Relaxed structures: amorphous SiO2/HfO2 with an oxide layer of 75% La and 25% Ta

Each slab has the added oxide between SiO2 below and HfO2 above. Learned potentials melted, quenched and relaxed it. DFT then relaxed only its middle, for up to 12 steps.

A slab (Hf24La6O110Si24Ta2), relaxed in r2SCAN:
166
Lattice="10.5 0 0 0 10.5 0 0 0 30" pbc="T T F"
O 3.533 9.895 5.4
O 1.272 0.677 5.488
O 3.287 2.171 5.455
O 3.229 7.18 5.749
O 9.991 2.781 5.842
Si 2.821 0.724 6.003
O 2.45 4.68 5.966
O 5.011 3.895 6.143
O 9.232 0.253 6.191
Si 0.002 1.269 6.249
O 7.404 2.807 6.299
Si 3.462 3.5 6.362
Si 3.416 8.642 6.43
Si 2.376 6.126 6.66
Si 8.826 3.444 6.77
O 0.836 6.633 6.822
O 8.62 5.064 6.869
Si 6.089 3.212 7.146
O 1.993 8.897 7.226
O 7.237 9.408 7.317
O 4.726 8.61 7.363
Si 8.752 9.887 7.491
O 3.221 0.674 7.609
O 6.768 6.92 7.563
O 9.786 8.64 7.663
O 0.48 1.343 7.809
Si 0.744 7.982 7.753
O 5.498 1.942 7.969
O 3.233 3.182 7.961
Si 7.53 5.58 7.985
Si 6.188 8.374 7.981
O 6.457 4.384 8.198
O 3.021 6.167 8.175
O 9.069 2.975 8.312
Si 3.953 1.817 8.511
O 8.807 0.345 8.81
Si 9.789 1.639 8.869
O 1.11 7.512 9.286
O 8.318 5.859 9.372
Si 2.62 6.944 9.546
O 6.068 8.419 9.612
O 3.499 8.25 9.928
O 3.825 1.695 10.084
O 10.247 1.807 10.401
O 2.959 5.87 10.678
Si 4.865 8.63 10.692
Si 8.256 5.501 10.923
O 7.718 3.993 11.152
O 4.916 10.144 11.17
Si 4.734 1.218 11.338
O 6.226 1.863 11.258
O 9.719 5.68 11.619
O 7.239 6.491 11.715
Si 9.965 1.239 11.896
Si 7.257 2.779 12.087
O 1.754 4.187 12.061
Si 3.094 5.095 12.067
O 4.898 7.83 12.114
O 9.773 10.206 12.185
O 4.37 4.197 12.403
O 8.587 1.946 12.519
O 4.032 1.577 12.724
O 0.674 1.811 12.852
Si 9.922 5.65 13.229
Si 1.208 3.265 13.255
O 3.122 6.26 13.264
Si 7.219 6.676 13.328
O 6.585 3.19 13.528
Si 4.457 7.172 13.514
O 10.379 4.135 13.72
O 7.412 8.154 13.826
O 8.378 5.633 13.882
O 5.753 6.199 13.939
O 0.3 6.757 13.899
Ta 4.687 2.943 13.996
La 8.69 9.934 14.185
O 2.456 3.144 14.298
O 4.151 7.992 14.873
O 5.129 1.475 15.094
O 0.063 9.366 15.379
O 4.414 4.076 15.521
La 8.711 3.548 15.604
La 1.625 7.618 15.561
O 8.754 1.324 15.778
O 0.471 3.121 16.043
Hf 2.37 3.619 16.339
La 5.303 6.123 16.482
La 4.729 10.33 16.515
La 0.422 0.723 16.55
O 7.415 5.23 16.761
O 2.532 5.596 16.795
O 6.976 8.97 16.845
O 2.629 9.243 16.905
O 2.728 1.769 16.976
O 6.437 0.399 18.469
O 9.069 3.546 18.521
O 1.377 3.695 18.531
O 6.426 6.999 18.487
O 1.228 7.271 18.536
Ta 7.65 8.916 18.536
O 8.979 0.011 18.574
O 6.554 3.567 18.636
O 3.812 3.787 18.613
O 3.83 7.193 18.599
O 8.906 7.387 18.579
O 1.259 0.222 18.721
O 3.825 0.178 18.765
Hf 7.7 5.358 18.806
Hf 2.451 5.533 18.92
Hf 2.477 8.934 18.932
Hf 2.523 1.946 19.045
Hf 7.696 1.921 19.031
O 6.354 8.932 20.034
Hf 5.154 3.696 20.147
Hf 10.411 3.708 20.086
Hf 5.154 7.148 20.14
Hf 10.313 7.256 20.117
Hf 10.328 0.113 20.21
Hf 5.213 0.19 20.189
O 0.984 5.473 20.324
O 0.993 1.985 20.411
O 6.291 5.398 20.355
O 1.032 8.925 20.428
O 6.322 1.922 20.513
O 9.004 5.432 20.483
O 8.993 1.881 20.589
O 3.81 1.965 20.613
O 3.754 5.484 20.585
O 3.834 8.903 20.6
O 9.014 8.949 20.64
O 4.917 0.19 22.267
O 10.168 0.181 22.281
O 4.918 3.688 22.267
O 10.17 3.682 22.284
O 4.919 7.189 22.264
O 10.17 7.184 22.284
O 2.39 0.185 22.462
O 7.642 0.194 22.474
O 2.392 3.688 22.465
O 7.644 3.69 22.472
O 2.389 7.187 22.461
O 7.646 7.192 22.473
Hf 3.509 1.937 22.748
Hf 3.508 5.439 22.748
Hf 3.508 8.937 22.746
Hf 8.76 1.94 22.768
Hf 8.761 5.44 22.768
Hf 8.76 8.943 22.767
Hf 0.928 0.183 23.861
Hf 6.169 0.193 23.856
Hf 0.929 3.684 23.863
Hf 6.17 3.691 23.855
Hf 0.928 7.185 23.863
Hf 6.17 7.192 23.852
O 4.879 1.944 24.224
O 10.137 1.934 24.237
O 4.877 5.445 24.222
O 10.133 5.433 24.241
O 4.878 8.942 24.22
O 10.133 8.941 24.24
O 2.079 1.934 24.28
O 7.32 1.944 24.29
O 2.076 5.439 24.28
O 7.318 5.442 24.285
O 2.077 8.932 24.28
O 7.317 8.944 24.286

A slab (Hf24La6O110Si24Ta2), relaxed in r2SCAN:
166
Lattice="10.5 0 0 0 10.5 0 0 0 29" pbc="T T F"
O 6.418 1.572 5.045
O 4.098 6.416 5.046
O 6.151 4.342 5.071
O 1.29 6.825 5.09
O 8.534 3.008 5.218
O 9.166 7.465 5.19
O 7.341 9.453 5.352
O 0.769 2.7 5.617
Si 6.956 3.012 5.614
O 6.619 6.899 5.622
O 4.811 10.078 5.61
O 10.021 4.987 5.68
Si 5.498 5.743 5.678
Si 6.309 0.128 5.804
Si 10.364 6.546 5.82
Si 2.75 7.057 5.785
Si 7.791 7.989 5.905
Si 9.867 3.431 6.025
O 2.774 8.665 6.016
O 2.642 0.963 6.075
Si 3.431 10.082 6.439
Si 2.055 2.389 6.573
O 3.116 3.634 6.593
O 6.863 2.955 7.247
O 5.06 5.32 7.185
O 2.64 6.227 7.179
O 6.517 0.387 7.389
O 10.346 6.828 7.431
Si 3.524 4.917 7.538
O 8.091 8.083 7.512
O 9.66 3.035 7.6
O 3.594 10.123 8.045
O 1.585 2.335 8.131
Si 6.589 1.735 8.275
Si 9.029 7.041 8.351
O 8.13 5.674 8.525
Si 0.232 2.903 8.785
O 5.106 1.596 8.979
O 3.533 4.602 9.135
Si 4.419 0.136 9.365
O 0.3 4.405 9.442
O 7.604 1.598 9.547
O 9.454 7.659 9.737
O 5.46 9.369 9.674
O 10.383 1.889 9.973
Si 7.396 5.688 10.009
O 6.069 4.762 10.059
O 4.44 6.884 10.1
Si 4.514 5.278 10.238
O 1.571 8.295 10.225
O 6.928 7.182 10.488
Si 5.516 8.045 10.639
O 3.545 0.393 10.705
Si 0.197 7.751 10.746
Si 10.242 4.873 10.879
O 8.584 5.049 10.992
Si 7.531 1.189 11.146
O 0.402 6.237 11.366
O 8.084 10.18 11.444
Si 10.28 2.085 11.571
O 4.075 4.764 11.729
O 6.141 1.498 11.825
O 8.681 2.112 11.916
O 0.125 3.679 11.933
La 2.734 9.103 11.948
O 10.176 8.69 11.954
O 4.956 8.466 12.079
O 0.689 1.005 12.282
Si 8.809 9.285 12.595
La 4.191 1.88 12.812
O 7.847 8.147 13.204
Si 3.852 5.189 13.305
O 2.714 6.368 13.392
La 8.6 4.107 13.713
O 2.713 0.258 13.814
O 3.364 3.834 14.015
O 5.275 5.632 13.965
O 9.25 10.059 13.985
O 1.142 8.748 14.172
Hf 0.648 0.428 14.258
O 10.264 2.255 14.482
O 10.313 6.128 14.507
O 7.028 2.906 14.582
Ta 1.489 7.068 14.741
O 4.762 1.488 15.145
Hf 7.646 8.527 15.15
O 7.541 6.077 15.331
Si 5.885 6.145 15.415
O 5.775 7.781 15.402
La 4.294 9.681 15.597
O 6.794 10.221 15.707
O 3.006 7.575 15.827
O 9.217 4.259 15.886
Hf 6.792 1.701 16.059
O 0.886 0.799 16.282
La 3.647 3.227 16.374
Ta 9.498 6.117 16.394
Hf 10.327 2.676 16.474
O 8.915 7.949 16.542
O 5.087 5.385 16.613
O 0.839 6.871 16.62
O 1.447 3.815 16.852
O 8.477 1.976 17.211
O 2.868 9.869 17.318
O 5.572 2.362 17.497
Hf 2.415 7.843 17.767
O 4.561 8.192 18.01
O 9.694 5.429 18.099
Hf 1.502 0.502 18.214
O 2.843 1.981 18.477
O 0.187 2.077 18.463
O 2.852 6.024 18.538
O 6.899 5.972 18.649
O 0.797 8.985 18.581
Hf 4.942 5.806 18.79
O 7.498 8.772 18.877
O 7.103 0.854 19.316
La 1.686 3.959 19.304
Hf 8.756 1.967 19.414
Hf 5.572 2.098 19.466
Hf 9.327 8.858 19.483
Hf 5.65 9.006 19.488
O 7.302 3.423 19.628
O 4.585 4.002 19.739
Hf 8.393 5.25 19.658
O 4.73 0.236 20.032
O 9.791 0.233 20.06
O 9.833 3.749 20.13
O 9.573 7.045 20.13
O 5.033 7.228 20.197
O 3.209 1.97 21.725
O 8.459 1.97 21.728
O 3.209 5.472 21.725
O 8.459 5.471 21.727
O 3.21 8.97 21.725
O 8.459 8.969 21.727
O 0.486 1.967 21.927
O 5.738 1.969 21.923
O 0.487 5.467 21.926
O 5.738 5.468 21.922
O 0.487 8.968 21.924
O 5.737 8.97 21.922
Hf 4.626 0.22 22.209
Hf 9.876 0.215 22.212
Hf 4.626 3.72 22.208
Hf 9.875 3.717 22.213
Hf 4.625 7.219 22.207
Hf 9.875 7.217 22.213
Hf 1.962 1.967 23.312
Hf 7.211 1.968 23.313
Hf 1.963 5.466 23.312
Hf 7.212 5.468 23.313
Hf 1.964 8.966 23.311
Hf 7.211 8.969 23.312
O 0.817 0.216 23.738
O 3.259 0.219 23.682
O 6.066 0.22 23.734
O 8.508 0.218 23.685
O 0.817 3.717 23.74
O 3.258 3.719 23.68
O 6.066 3.72 23.736
O 8.507 3.72 23.686
O 0.819 7.217 23.737
O 3.259 7.219 23.683
O 6.067 7.22 23.734
O 8.508 7.219 23.687

A slab (Hf24La6O110Si24Ta2), relaxed in r2SCAN:
166
Lattice="10.5 0 0 0 10.5 0 0 0 30" pbc="T T F"
O 2.559 4.74 5.481
O 4.433 6.752 5.495
O 5.259 4.156 5.551
O 10.474 4.151 5.818
Si 4.066 5.213 5.929
O 2.59 8.597 5.928
O 5.955 1.586 6.036
O 5.133 9.379 5.991
O 7.864 3.404 6.229
O 10.284 9.016 6.206
Si 4.122 8.143 6.334
Si 6.244 3.152 6.415
Si 1.242 4.993 6.433
O 0.971 6.608 6.464
O 7.634 10.082 6.492
Si 6.064 0.06 6.649
Si 1.165 8.214 6.635
Si 9.262 3.897 6.893
Si 8.955 9.348 7.131
O 3.843 5.244 7.528
O 9.126 5.378 7.535
O 8.441 7.936 7.705
O 4.256 7.725 7.932
O 5.896 3.523 7.961
O 1.379 4.453 7.984
O 5.434 0.229 8.149
O 9.848 2.943 8.108
O 1.408 8.662 8.168
O 6.817 6.023 8.309
O 9.446 10.3 8.345
Si 8.358 6.497 8.385
Si 3.867 6.323 8.722
Si 6.134 4.733 9.023
Si 0.545 3.571 9.082
O 2.514 6.656 9.494
Si 1.803 8.112 9.621
Si 5.792 0.474 9.734
O 4.858 5.463 9.72
O 7.405 0.599 9.814
O 1.544 2.583 9.836
Si 8.84 10.393 9.861
O 7.342 4.212 9.999
O 8.756 6.417 10.06
O 10.117 4.296 10.193
O 0.425 7.809 10.35
O 5.266 1.874 10.374
O 2.703 9.157 10.448
O 8.551 8.908 10.466
O 5.234 9.745 10.632
Si 8.675 4.757 10.738
O 9.878 0.606 10.856
Si 9.496 7.73 11.02
Si 1.844 2.994 11.39
Si 4.033 8.939 11.389
O 2.061 4.538 11.584
O 4.261 7.411 11.718
O 3.179 2.116 11.839
Si 4.846 2.397 11.867
O 5.047 3.931 12.211
O 0.657 2.312 12.304
O 8.595 4.743 12.282
Si 10.034 1.091 12.415
O 9.619 7.594 12.563
La 3.571 5.528 12.89
O 3.717 9.656 12.858
O 8.573 1.472 12.98
O 5.433 1.44 13.053
O 0.275 0.064 13.437
La 2.415 1.308 14.006
O 7.457 7.07 13.965
Hf 7.029 1.379 14.293
O 2.161 3.585 14.294
Si 3.69 8.912 14.33
La 8.408 4.944 14.491
O 2.268 8.157 14.497
O 4.95 7.916 14.608
La 9.484 8.647 14.637
O 6.954 3.151 14.934
Si 6.445 7.481 15.156
O 3.705 10.229 15.302
O 8.817 0.434 15.523
O 2.889 5.758 15.542
Si 2.589 4.164 15.745
O 9.78 3.239 15.82
O 10.277 6.179 15.762
O 7.224 8.766 15.799
O 6.237 0.753 16.076
O 6.42 6.173 16.139
O 1.447 1.096 16.193
O 3.877 3.294 16.191
Ta 10.089 1.519 16.322
Hf 1.748 7.292 16.315
O 0.188 8.672 16.727
O 1.455 4.106 16.944
La 5.947 2.913 17.161
O 2.957 8.495 17.33
Hf 3.174 10.455 17.265
O 8.068 4.47 17.457
Hf 10.033 5.019 17.471
Hf 6.78 9.848 17.507
O 9.718 1.586 18.129
Hf 6.919 6.098 18.143
O 6.146 7.945 18.084
O 1.111 6.662 18.204
O 4.05 1.666 18.284
O 8.878 6.69 18.275
O 4.851 9.926 18.328
O 5.414 4.785 18.544
O 8.559 9.525 18.46
O 1.695 0.332 18.632
Hf 10.098 8.177 18.674
O 6.992 1.037 18.832
La 1.838 2.778 18.896
O 0.28 4.481 19.315
Hf 4.926 8.224 19.748
Hf 8.881 0.634 19.764
Hf 5.062 0.894 19.945
Hf 1.494 5.931 20.121
O 10.403 9.705 20.143
O 3.041 4.371 20.161
O 6.125 6.55 20.244
O 5.892 2.724 20.413
O 3.241 9.453 20.387
Hf 4.967 4.641 20.458
O 3.255 6.981 20.537
O 10.474 7.186 20.523
O 6.079 9.62 20.452
Ta 1.708 10.417 20.455
O 10.315 1.747 20.617
O 2.983 1.529 20.664
O 1.348 0.627 22.244
O 4.847 0.628 22.244
O 8.35 0.628 22.244
O 1.347 5.878 22.242
O 4.848 5.879 22.243
O 8.349 5.878 22.241
O 1.348 3.153 22.436
O 4.848 3.154 22.438
O 8.346 3.154 22.436
O 1.347 8.405 22.434
O 4.848 8.405 22.437
O 8.347 8.404 22.436
Hf 3.097 2.038 22.727
Hf 6.597 2.039 22.727
Hf 10.096 2.039 22.726
Hf 3.097 7.29 22.725
Hf 6.597 7.29 22.725
Hf 10.097 7.289 22.724
Hf 1.348 4.625 23.825
Hf 4.848 4.625 23.826
Hf 8.348 4.625 23.826
Hf 1.348 9.874 23.826
Hf 4.848 9.875 23.827
Hf 8.349 9.875 23.827
O 3.097 0.669 24.202
O 6.597 0.668 24.201
O 10.098 0.669 24.201
O 10.097 3.478 24.249
O 3.097 5.919 24.199
O 6.599 5.918 24.199
O 10.097 5.919 24.199
O 3.098 3.478 24.252
O 6.597 3.477 24.254
O 3.097 8.727 24.251
O 6.598 8.726 24.253
O 10.098 8.727 24.25

A slab (Hf24La6O110Si24Ta2), relaxed in r2SCAN:
166
Lattice="10.5 0 0 0 10.5 0 0 0 30" pbc="T T F"
O 8.712 0.802 5.471
O 3.571 0.845 5.638
O 0.924 1.578 5.585
O 3.072 6.178 5.626
O 9.361 3.34 5.713
O 2.744 3.464 5.726
O 8.337 8.736 5.912
O 6.132 10.405 5.869
O 0.664 5.128 6.034
Si 9.87 1.815 6.05
O 8.807 6.131 6.122
O 4.128 8.732 6.096
Si 2.43 1.911 6.154
Si 7.721 10.218 6.214
Si 2.249 4.91 6.275
Si 4.583 10.281 6.396
Si 9.651 4.77 6.456
Si 3.612 7.319 6.683
Si 8.448 7.494 6.952
O 4.711 6.505 7.561
O 7.008 7.413 7.646
O 9.931 1.533 7.654
O 2.352 7.602 7.692
O 2.51 1.845 7.782
O 7.852 10.403 7.827
O 2.392 4.998 7.9
O 4.439 0.126 7.998
O 9.295 4.494 8.029
O 9.434 7.773 8.23
O 7.606 2.42 8.323
O 6.715 4.896 8.411
Si 6.062 6.389 8.421
Si 8.604 1.15 8.508
Si 2.115 6.365 8.731
Si 3.667 1.329 8.8
Si 7.96 3.932 8.781
O 4.771 2.489 9.176
O 0.742 6.773 9.518
Si 10.029 7.812 9.687
O 8.898 0.89 10.043
O 5.814 6.851 9.955
O 3.241 0.565 10.13
O 2.834 5.782 10.115
O 10.488 9.284 10.164
O 8.535 3.946 10.34
O 8.806 7.459 10.683
Si 4.793 2.992 10.76
O 0.725 4.036 10.834
O 5.63 4.386 10.932
Si 9.798 10.482 11.02
O 3.241 3.345 11.126
Si 2.225 4.608 11.111
La 5.009 10.172 11.151
Si 5.771 5.94 11.325
Si 9.714 4.11 11.5
O 5.401 1.812 11.648
O 0.498 0.818 11.668
O 9.721 5.61 12.124
Si 8.634 6.761 12.136
O 7.117 6.214 12.178
O 4.546 6.506 12.193
O 8.725 10.014 12.17
O 2.31 5.17 12.643
O 9.458 3.246 12.837
O 4.692 9.309 13.135
O 2.663 0.405 13.167
Si 1.033 0.573 13.184
Si 3.596 5.886 13.355
O 9.009 7.731 13.385
Si 9.172 9.357 13.617
O 0.258 9.742 13.729
O 4.494 4.645 14.025
O 0.796 1.875 14.062
Si 3.785 10.138 14.147
O 3.161 6.842 14.503
La 2.887 2.756 14.722
Ta 9.948 3.486 14.789
O 4.614 0.828 14.907
O 8.327 9.678 14.922
O 6.926 3.297 15.14
O 6.823 6.364 15.215
Ta 5.933 4.814 15.348
O 9.238 5.114 15.302
O 1.119 4.004 15.406
O 2.948 9.56 15.394
La 7.159 1.065 15.954
O 9.337 2.206 16.014
La 8.882 7.205 16.201
O 2.457 1.712 16.631
La 2.917 7.563 16.595
O 0.455 8.133 16.727
Hf 3.827 0.285 16.965
O 5.093 4.917 17.002
O 5.077 9.11 16.972
O 5.275 1.756 17.18
La 0.543 1.903 17.997
O 2.238 9.854 18.188
O 6.994 7.094 18.421
O 7.127 0.164 18.45
O 9.868 10.349 18.538
O 9.638 3.799 18.623
O 1.887 3.865 18.576
O 1.772 6.823 18.62
O 9.667 6.923 18.635
O 4.425 7.093 18.692
Hf 0.501 8.677 18.701
O 6.715 3.56 18.787
Hf 5.818 5.438 18.904
Hf 5.716 8.79 18.874
O 4.524 0.103 18.997
Hf 5.872 1.724 19.132
Hf 0.496 5.266 19.153
Hf 8.549 0.068 20.111
O 2.005 1.617 20.052
Hf 8.364 3.533 20.186
Hf 3.059 6.97 20.229
Hf 8.331 7.126 20.18
Hf 2.933 10.345 20.216
Hf 2.884 3.461 20.282
O 7.224 8.862 20.294
O 4.41 5.118 20.384
O 7.218 5.406 20.388
O 1.844 8.668 20.405
O 7.303 1.728 20.514
O 9.734 1.816 20.584
O 4.504 2.135 20.572
O 4.438 8.709 20.637
O 9.739 8.75 20.587
O 1.86 5.268 20.693
O 9.704 5.301 20.709
O 3.325 0.041 22.305
O 8.578 0.035 22.303
O 3.326 3.529 22.296
O 8.58 3.547 22.295
O 3.331 7.018 22.302
O 8.583 7.046 22.294
O 0.604 0.037 22.51
O 5.85 0.039 22.499
O 0.603 3.54 22.497
O 5.855 3.538 22.483
O 0.61 7.041 22.494
O 5.856 7.034 22.485
Hf 4.734 1.789 22.785
Hf 9.991 1.79 22.788
Hf 4.735 5.284 22.779
Hf 9.991 5.292 22.781
Hf 4.742 8.783 22.783
Hf 9.991 8.787 22.792
Hf 2.075 0.036 23.893
Hf 7.322 0.039 23.884
Hf 2.075 3.536 23.884
Hf 7.319 3.542 23.876
Hf 2.074 7.032 23.886
Hf 7.324 7.037 23.876
O 8.611 1.796 24.25
O 8.611 5.296 24.246
O 3.366 8.779 24.25
O 0.924 1.79 24.318
O 3.365 1.789 24.262
O 6.172 1.795 24.308
O 0.921 5.29 24.314
O 3.364 5.275 24.256
O 6.17 5.288 24.305
O 0.926 8.782 24.323
O 6.175 8.785 24.307
O 8.614 8.788 24.259

A slab (Hf24La6O110Si24Ta2), relaxed in r2SCAN:
166
Lattice="10.5 0 0 0 10.5 0 0 0 30" pbc="T T F"
O 4.519 5.859 5.441
O 4.384 8.617 5.542
O 6.736 7.377 5.58
O 4.951 3.143 5.775
O 8.844 5.83 5.918
O 5.227 0.574 5.977
Si 5.155 7.275 5.963
O 8.979 3.137 6.117
O 2.621 10.382 6.229
O 0.638 4.596 6.374
Si 4.517 4.554 6.432
Si 4.161 9.939 6.449
Si 8.043 7.101 6.514
O 8.569 0.456 6.623
Si 9.541 4.578 6.633
O 9.036 8.365 6.576
O 1.422 2.11 6.684
Si 5.426 1.963 6.792
Si 8.461 1.982 7.139
O 3.075 4.313 7.125
Si 1.624 3.633 7.239
Si 1.598 0.597 7.265
O 6.899 2.22 7.358
Si 9.264 9.726 7.413
O 5.689 4.797 7.538
O 0.322 10.137 7.458
O 5.017 7.252 7.59
O 7.51 6.721 8.012
O 4.508 1.939 8.146
O 4.37 9.854 8.088
O 9.303 4.631 8.267
Si 6.006 6.187 8.311
O 9.339 2.092 8.52
O 2.257 0.732 8.743
O 1.1 3.578 8.792
Si 3.866 0.668 8.93
O 8.564 9.489 8.88
Si 10.008 3.449 9.152
O 5.851 5.927 9.852
Si 8.261 9.933 10.405
O 4.223 0.861 10.487
O 7.763 0.935 10.576
La 6.331 2.597 10.584
O 9.749 3.392 10.728
O 7.161 8.88 10.949
O 9.609 9.79 11.281
O 1.095 5.161 11.42
Si 5.396 5.78 11.432
O 3.877 6.282 11.499
O 1.142 8.108 11.648
O 5.702 4.266 11.826
Si 0.026 4.131 11.98
Si 4.112 1.166 12.164
O 3.191 2.493 12.315
O 6.398 6.718 12.304
Si 6.527 8.326 12.324
Si 10.276 8.686 12.265
O 5.001 8.892 12.341
Hf 2.153 6.56 12.416
O 9.167 7.461 12.447
O 5.645 1.426 12.489
O 9.305 4.813 12.791
O 0.78 3.112 13.02
O 3.305 0.079 13.059
Si 2.351 3.218 13.498
Si 9.515 6.268 13.496
Si 4.021 9.192 13.573
O 2.905 4.775 13.675
O 2.956 7.997 13.722
O 7.153 8.856 13.704
O 10.364 9.48 13.689
O 0.56 6.543 13.877
La 8.314 0.372 14.105
O 8.556 6.193 14.82
O 2.56 2.739 15.032
O 4.583 9.46 15.078
La 1.325 8.665 15.348
O 6.664 1.422 15.639
Ta 3.557 4.869 15.619
O 4.952 6.005 15.605
O 2.241 6.217 15.852
La 6.45 7.955 15.932
O 9.252 1.426 15.976
O 8.224 9.502 15.995
O 7.64 3.998 16.078
O 4.974 3.314 16.198
Si 8.677 5.256 16.187
O 1.946 0.209 16.409
Si 6.522 2.864 16.413
La 4.068 0.848 16.535
O 10.206 4.84 16.512
La 0.626 2.288 16.862
O 8.031 6.362 17.21
Hf 8.064 0.374 17.385
O 2.748 4.3 17.35
O 0.807 7.981 17.465
Hf 1.261 5.977 17.65
O 6.182 9.766 17.7
O 6.724 2.201 17.937
O 9.976 0.576 18.318
O 2.975 6.744 18.405
O 9.016 8.809 18.608
O 2.683 2.054 18.693
O 9.634 3.142 18.784
O 6.296 7.264 18.774
O 9.993 6.18 18.903
Ta 8.336 7.122 19.02
Hf 0.58 9.36 18.983
Hf 3.339 4.098 19.338
O 5.569 4.2 19.313
O 2.658 9.522 19.273
O 1.446 4.931 19.541
O 7.609 0.514 19.693
Hf 6.174 9.392 19.683
O 4.923 0.483 19.916
Hf 6.172 2.252 19.952
Hf 9.602 1.537 20.146
Hf 9.887 4.536 20.14
O 7.946 5.568 20.236
Hf 2.817 7.46 20.157
Hf 2.845 0.867 20.256
Hf 5.882 6.008 20.331
O 0.807 0.38 20.42
O 0.881 8.076 20.541
O 3.932 5.648 20.552
O 4.647 8.201 20.644
O 7.604 8.193 20.646
O 4.146 2.715 20.704
O 7.951 2.893 20.735
O 0.526 2.949 20.808
O 2.585 1.578 22.327
O 6.077 1.576 22.328
O 9.572 1.576 22.329
O 2.582 6.835 22.302
O 6.075 6.83 22.306
O 9.573 6.831 22.303
O 2.582 4.105 22.512
O 6.077 4.103 22.522
O 9.578 4.102 22.517
O 2.584 9.362 22.5
O 6.087 9.36 22.503
O 9.582 9.36 22.501
Hf 0.83 2.99 22.809
Hf 4.329 2.987 22.814
Hf 7.827 2.989 22.815
Hf 0.832 8.245 22.78
Hf 4.333 8.242 22.782
Hf 7.832 8.242 22.784
Hf 2.585 0.321 23.904
Hf 6.084 0.321 23.907
Hf 9.582 0.32 23.906
Hf 2.581 5.583 23.891
Hf 6.077 5.583 23.898
Hf 9.579 5.583 23.893
O 0.831 1.616 24.279
O 4.331 1.615 24.288
O 7.827 1.617 24.29
O 0.831 4.435 24.327
O 4.326 4.433 24.334
O 7.829 4.435 24.332
O 0.829 6.875 24.252
O 4.327 6.875 24.259
O 7.827 6.875 24.261
O 0.833 9.672 24.318
O 4.335 9.671 24.318
O 7.836 9.672 24.323
